Relaxed crystal structures

CaBi3O6 (R-3), relaxed in r2SCAN:
{"group": "R-3", "cell": {"a": 9.705, "c": 11.803}, "sites": [["Ca", "3a", 0, 0, 0], ["Ca", "3b", 0, 0, 0.5], ["Bi", "18f", 0.0282, 0.2637, 0.2153], ["O", "18f", -0.0282, 0.2011, 0.4008], ["O", "18f", 0.0395, 0.1889, 0.8619]]}

Ba2BiHgO6 (Fm-3m), relaxed in r2SCAN:
{"group": "Fm-3m", "cell": {"a": 8.571}, "sites": [["Ba", "8c", 0.25, 0.25, 0.25], ["Hg", "4b", 0.5, 0.5, 0.5], ["Bi", "4a", 0, 0, 0], ["O", "24e", 0.2438, 0, 0]]}

Ba2HgTeO6 (Fm-3m), relaxed in r2SCAN:
{"group": "Fm-3m", "cell": {"a": 8.465}, "sites": [["Ba", "8c", 0.25, 0.25, 0.25], ["Hg", "4b", 0.5, 0.5, 0.5], ["Te", "4a", 0, 0, 0], ["O", "24e", 0.228, 0, 0]]}

Sr2BiCdO6 (P21/c), relaxed in r2SCAN:
{"group": "P2_1/n", "cell": {"a": 5.863, "b": 6.008, "c": 8.289, "beta": 89.68}, "sites": [["Sr", "4e", 0.9872, 0.0498, 0.2484], ["Cd", "2c", 0, 0.5, 0], ["Bi", "2b", 0.5, 0, 0], ["O", "4e", 0.0949, 0.4648, 0.2571], ["O", "4e", 0.6957, 0.2843, 0.0528], ["O", "4e", 0.2127, 0.1966, 0.9539]]}

RbBiO3 (Fd-3m), relaxed in r2SCAN:
{"group": "Fd-3m", "origin": 2, "cell": {"a": 11.134}, "sites": [["Rb", "16d", 0.5, 0.5, 0.5], ["Bi", "16c", 0, 0, 0], ["O", "48f", 0.3212, 0.125, 0.125]]}
